Relaxed structures: P63mc GaN(11-20) on R-3c PrAlO3(01-12)

1 cell of GaN(11-20) on 1 of PrAlO3(01-12), with [0001] along [01-1-1]; the film is strained by +2.3% and −3.2% in the plane and +0.7% along its normal. The learned potential PET-MAD placed the film on the substrate, for up to three pairs of terminations. DFT then relaxed up to 6 Å on each side of the interface, with the rest of the substrate held and the rest of the film rigid, and the same atoms of each slab alone.

The interface (10 Al, 24 Ga, 24 N, 30 O and 10 Pr atoms), relaxed in r2SCAN+rVV10:
98
Lattice="5.3025 0 0 0 5.3346 0 0 0 51.84" pbc="T T F"
O 5.198 0.332 6.668
Pr 5.2 2.436 6.937
O 1.192 3.883 8.449
O 3.867 3.912 8.441
Al 5.193 5.255 8.461
O 1.236 1.383 8.719
O 3.883 1.407 8.724
Al 2.546 2.708 8.796
Pr 2.531 0.039 10.412
Pr 5.186 2.67 10.532
O 5.21 5.147 10.453
O 2.556 2.874 10.571
O 3.792 1.231 12.247
O 1.146 1.42 12.259
Al 5.206 0 12.405
Al 2.554 2.667 12.405
O 3.991 3.891 12.561
O 1.34 4.111 12.561
Pr 2.571 0 14.286
O 5.222 0.22 14.286
O 2.571 2.447 14.286
Pr 5.222 2.667 14.286
O 1.15 3.891 16.011
O 3.801 4.111 16.011
Al 5.238 0 16.166
Al 2.587 2.667 16.166
O 1.372 1.224 16.322
O 4.023 1.444 16.322
Pr 2.603 0 18.047
Pr 5.254 2.667 18.047
O 2.603 2.888 18.047
O 5.254 5.114 18.047
O 3.834 1.224 19.771
O 1.183 1.444 19.771
Al 5.268 0.001 19.943
Al 2.618 2.668 19.905
O 4.048 3.898 20.085
O 1.401 4.118 20.101
O 2.613 2.439 21.747
Pr 5.302 2.663 21.781
O 5.266 0.206 21.864
Pr 2.65 5.312 21.91
Al 2.63 2.641 23.51
O 1.305 3.952 23.557
O 3.95 3.956 23.568
Al 5.285 0.029 23.822
O 3.976 1.434 23.832
O 1.318 1.405 23.86
Pr 5.272 2.736 25.314
O 5.218 5.054 25.673
Ga 0.29 0.186 27.45
N 2.18 0.113 27.541
N 4.823 1.978 27.575
Ga 2.996 1.718 27.834
Ga 0.219 2.842 29.133
Ga 2.884 4.596 29.101
N 4.851 4.641 29.069
N 2.182 2.811 29.159
N 2.2 0.132 30.733
Ga 0.23 0.156 30.695
N 4.843 1.965 30.737
Ga 2.878 1.935 30.777
Ga 0.222 2.826 32.333
N 2.188 2.814 32.342
Ga 2.88 4.616 32.329
N 4.848 4.633 32.314
N 2.194 0.141 33.927
Ga 0.226 0.152 33.928
Ga 2.878 1.947 33.927
N 4.846 1.958 33.928
Ga 0.226 2.82 35.531
N 2.194 2.808 35.53
Ga 2.878 4.614 35.53
N 4.846 4.626 35.531
N 2.194 0.141 37.132
Ga 0.226 0.152 37.133
Ga 2.878 1.947 37.132
N 4.846 1.958 37.133
Ga 0.226 2.82 38.736
N 2.194 2.808 38.735
Ga 2.878 4.614 38.735
N 4.846 4.626 38.736
N 2.194 0.141 40.337
Ga 0.226 0.152 40.338
Ga 2.878 1.947 40.337
N 4.846 1.958 40.338
Ga 0.232 2.826 41.917
N 2.2 2.799 41.941
Ga 2.884 4.607 41.916
N 4.853 4.634 41.942
N 2.192 0.138 43.541
N 4.844 1.96 43.542
Ga 0.224 0.171 43.577
Ga 2.877 1.927 43.577
Ga 0.364 3.002 44.925
Ga 3.015 4.429 44.923
N 2.177 2.791 45.145
N 4.827 4.639 45.145

The strained slab of P63mc GaN(11-20) alone (24 Ga and 24 N atoms), relaxed in r2SCAN+rVV10:
48
Lattice="5.3025 0 0 0 5.3346 0 0 0 30.72" pbc="T T F"
N 2.098 0.113 6.55
N 4.75 1.951 6.55
Ga 0.284 0.314 6.76
Ga 2.935 1.75 6.76
Ga 0.145 2.819 8.114
Ga 2.796 4.58 8.114
N 2.111 2.791 8.151
N 4.762 4.608 8.151
Ga 0.152 0.141 9.773
N 2.121 0.115 9.755
Ga 2.803 1.923 9.772
N 4.772 1.949 9.755
Ga 0.147 2.802 11.353
N 2.115 2.791 11.358
Ga 2.799 4.596 11.353
N 4.766 4.607 11.358
Ga 0.148 0.135 12.955
N 2.116 0.123 12.954
Ga 2.8 1.929 12.954
N 4.768 1.941 12.955
Ga 0.148 2.802 14.557
N 2.116 2.791 14.556
Ga 2.8 4.596 14.556
N 4.768 4.608 14.557
Ga 0.148 0.135 16.16
N 2.116 0.123 16.159
Ga 2.8 1.929 16.159
N 4.768 1.941 16.16
Ga 0.148 2.802 17.762
N 2.116 2.791 17.761
Ga 2.8 4.596 17.761
N 4.768 4.608 17.762
Ga 0.148 0.135 19.364
N 2.116 0.123 19.363
Ga 2.8 1.929 19.364
N 4.768 1.941 19.364
Ga 0.154 2.809 20.944
Ga 2.806 4.59 20.942
N 2.122 2.781 20.968
N 4.775 4.617 20.968
N 2.114 0.121 22.567
Ga 0.146 0.154 22.603
Ga 2.799 1.909 22.603
N 4.766 1.942 22.569
Ga 2.937 4.411 23.949
Ga 0.286 2.985 23.952
N 2.099 2.774 24.171
N 4.749 4.622 24.172
